Relaxed surfaces of Ta2H3 (R-3c)

Miller indices refer to the conventional cell with roughly a = 5.0 Å, c = 12.3 Å. A slab's termination, or an adsorbate's site, needn't be the most stable one. Unless it was free, the lattice is the bulk crystal's, which may come from another functional.

A (10-11) slab (18 H and 12 Ta atoms), relaxed in r2SCAN:
30
Lattice="4.9249 0 0 -2.4009 4.3001 0 0 0 27.0321" pbc="T T F"
H 0.241 1.539 7.498
H 1.317 3.384 7.514
H 1.733 0.43 8.382
Ta 3.635 0.798 8.352
H 3.007 2.625 8.374
Ta 1.168 2.219 9.014
Ta -1.213 3.648 9.965
H 1.864 3.216 10.542
Ta 3.692 0.757 10.965
H -0.59 2.538 11.424
H 0.635 0.348 11.511
Ta 1.296 2.109 11.998
H 0.732 3.924 12.488
Ta -1.123 3.562 12.997
H 2.562 2.14 13.479
H 0.085 2.088 13.554
Ta 3.77 0.666 14.035
H 1.915 0.304 14.544
Ta 1.351 2.118 15.034
H 2.012 3.88 15.521
H 3.237 1.69 15.608
Ta -1.044 3.47 16.067
H 0.783 1.012 16.49
Ta 3.86 0.58 17.067
Ta 1.479 2.008 18.018
H -0.36 1.603 18.658
Ta -0.988 3.429 18.68
H 0.915 3.798 18.65
H 1.33 0.844 19.518
H 2.406 2.689 19.534

A (10-11) slab (18 H and 12 Ta atoms), relaxed in r2SCAN with the first 12 atoms held:
30
Lattice="4.9249 0 0 -2.4009 4.3001 0 0 0 26.5816" pbc="T T F"
H 0.741 3.941 11.006
Ta -1.119 3.548 11.513
H 0.092 2.094 12.05
H 2.555 2.134 11.994
Ta 3.766 0.68 12.532
H 1.907 0.287 13.038
Ta 1.343 2.102 13.544
H 1.968 3.884 14.026
H 3.203 1.753 14.081
Ta -1.097 3.535 14.563
H 0.741 1.05 15.069
Ta 3.806 0.657 15.575
H 1.029 0.298 6.938
H 2.659 0.497 7.847
Ta 1.37 1.973 7.843
H 2.03 3.763 7.895
Ta -1.117 3.524 8.554
Ta 3.754 0.664 9.389
H 0.673 0.304 10.023
H -0.581 2.4 10.051
Ta 1.328 2.11 10.489
H 0.155 3.505 16.063
H 2.674 3.48 16.15
Ta 1.44 2.054 16.587
H -0.381 1.727 17.043
Ta -0.981 3.498 17.635
Ta 3.629 0.665 18.273
H 0.893 3.032 18.26
H 3.576 2.363 19.143
H 2.009 0.163 19.191

A (01-18) slab (48 H and 32 Ta atoms), relaxed in r2SCAN:
80
Lattice="4.9861 0 0 0 12.1885 0 0 0 25.5369" pbc="T T F"
H 4.163 0.756 7.454
H 0.823 6.85 7.454
H 1.461 0.078 7.567
H 1.347 3.022 7.626
H 3.744 3.162 7.619
H 3.525 6.173 7.567
H 3.639 9.117 7.626
H 1.243 9.257 7.619
H 0.479 4.927 8.034
H 4.507 11.021 8.034
Ta 2.592 1.54 8.154
Ta 2.464 4.539 8.171
Ta 2.394 7.634 8.154
Ta 2.522 10.634 8.171
Ta 0.02 0.42 9.147
Ta 4.966 6.514 9.147
Ta 0.054 3.496 9.194
Ta 4.932 9.59 9.194
H 3.257 4.035 9.779
H 1.729 10.13 9.779
H 0.65 1.927 10.215
H 4.336 8.022 10.215
H 3.76 0.949 10.604
H 1.226 7.043 10.604
Ta 2.5 2.444 10.682
Ta 2.407 5.514 10.657
Ta 2.486 8.538 10.682
Ta 2.579 11.609 10.657
H 4.266 5.931 10.987
H 0.72 12.025 10.987
H 1.85 4.018 11.751
H 3.136 10.112 11.751
Ta 0.037 1.355 11.99
Ta 4.976 4.432 12.004
Ta 4.949 7.45 11.99
Ta 0.01 10.526 12.004
H 3.829 2.872 12.11
H 1.157 8.966 12.11
H 1.861 1.832 12.458
H 3.125 7.927 12.458
H 0.632 5.978 13.079
H 4.354 12.073 13.079
H 3.65 4.939 13.427
H 1.336 11.033 13.427
Ta 2.53 0.361 13.547
Ta 2.503 3.379 13.533
Ta 2.456 6.455 13.547
Ta 2.483 9.473 13.533
H 0.643 3.792 13.785
H 4.343 9.887 13.785
H 3.213 1.879 14.55
H 1.773 7.974 14.55
H 1.267 0.768 14.933
Ta 0.086 2.296 14.879
Ta 4.979 5.367 14.854
H 3.719 6.862 14.933
Ta 4.9 8.39 14.879
Ta 0.007 11.461 14.854
H 1.843 5.883 15.322
H 3.143 11.978 15.322
H 4.222 3.775 15.757
H 0.764 9.87 15.757
Ta 2.439 4.315 16.343
Ta 2.547 10.409 16.343
Ta 2.513 1.297 16.39
Ta 2.473 7.391 16.39
Ta 0.099 0.177 17.382
Ta 0.029 3.271 17.365
Ta 4.887 6.271 17.382
Ta 4.957 9.366 17.365
H 2.014 2.884 17.503
H 2.972 8.978 17.503
H 3.736 4.648 17.918
H 1.146 4.788 17.911
H 1.25 10.742 17.918
H 3.84 10.883 17.911
H 3.954 1.638 17.97
H 1.032 7.732 17.97
H 1.67 0.961 18.083
H 3.316 7.055 18.083

A (10-14) slab (60 H and 40 Ta atoms), relaxed in r2SCAN:
100
Lattice="7.0083 0 0 0 9.9722 0 0 0 27.2104" pbc="T T F"
H 3.118 6.362 7.515
H 6.61 8.585 7.534
H 5.085 1.073 7.608
H 1.583 3.9 7.593
H 6.739 6.181 7.569
H 3.219 8.776 7.576
H 4.223 4.21 7.839
H 0.718 0.758 7.856
H 2.718 1.763 7.965
H 6.223 3.213 7.963
Ta 0.966 2.492 8.756
Ta 4.47 2.491 8.761
Ta 2.659 4.998 8.773
Ta 0.55 7.442 8.755
Ta 4.046 7.508 8.752
Ta 6.159 9.953 8.791
Ta 2.512 0.026 8.875
Ta 6.021 4.956 8.863
H 5.24 1.193 9.939
H 1.744 3.786 9.929
H 5.111 6.277 9.875
H 1.596 8.688 9.89
H 0.798 6.826 10.544
H 4.306 8.141 10.54
H 0.76 1.848 10.558
H 4.262 3.131 10.559
Ta 4.283 0.016 11.123
Ta 2.519 2.457 11.134
Ta 6.027 2.525 11.132
Ta 0.774 4.965 11.103
Ta 4.282 5.008 11.139
Ta 2.56 7.454 11.06
Ta 6.057 7.507 11.064
Ta 0.779 9.954 11.157
H 2.531 5.643 11.748
H 2.556 0.634 11.797
H 6.055 4.348 11.772
H 6.045 9.316 11.785
H 5.148 1.301 12.372
H 1.625 3.681 12.356
H 5.177 6.295 12.366
H 1.687 8.663 12.38
H 4.195 4.341 13.018
H 0.687 5.636 12.976
H 4.193 9.324 13.015
H 0.693 0.649 13.058
Ta 5.961 0.004 13.607
Ta 0.747 2.497 13.634
Ta 4.249 2.492 13.611
Ta 2.454 4.982 13.576
Ta 5.961 4.987 13.6
Ta 0.742 7.482 13.587
Ta 4.249 7.475 13.603
Ta 2.46 9.969 13.623
H 2.514 1.843 14.234
H 6.014 3.138 14.192
H 2.508 6.83 14.152
H 6.017 8.127 14.196
H 5.033 1.184 14.845
H 5.062 6.178 14.839
H 1.515 8.788 14.83
H 1.577 3.798 14.854
H 4.155 3.131 15.439
H 0.645 6.846 15.414
H 4.165 8.135 15.425
H 0.67 1.836 15.462
Ta 2.427 2.515 16.108
Ta 5.927 2.471 16.071
Ta 0.683 5.023 16.076
Ta 4.183 4.955 16.078
Ta 2.422 7.497 16.053
Ta 5.926 7.463 16.088
Ta 4.153 9.945 16.146
Ta 0.642 0.025 16.15
H 2.404 0.653 16.666
H 5.947 4.348 16.651
H 2.441 5.631 16.653
H 5.904 9.31 16.671
H 5.098 1.202 17.335
H 1.457 3.693 17.282
H 4.97 6.286 17.271
H 1.605 8.763 17.32
Ta 4.188 2.523 18.348
Ta 0.689 7.453 18.336
Ta 0.542 2.481 18.438
Ta 5.739 4.988 18.449
Ta 4.05 7.498 18.419
Ta 2.651 0.037 18.456
Ta 2.235 4.987 18.454
Ta 6.164 9.944 18.459
H 3.987 4.266 19.248
H 0.483 5.716 19.245
H 5.986 3.269 19.371
H 2.484 6.722 19.355
H 3.471 1.298 19.641
H 1.618 3.579 19.618
H 5.125 6.406 19.602
H 6.99 8.676 19.634
H 0.084 1.117 19.695
H 3.599 8.866 19.676
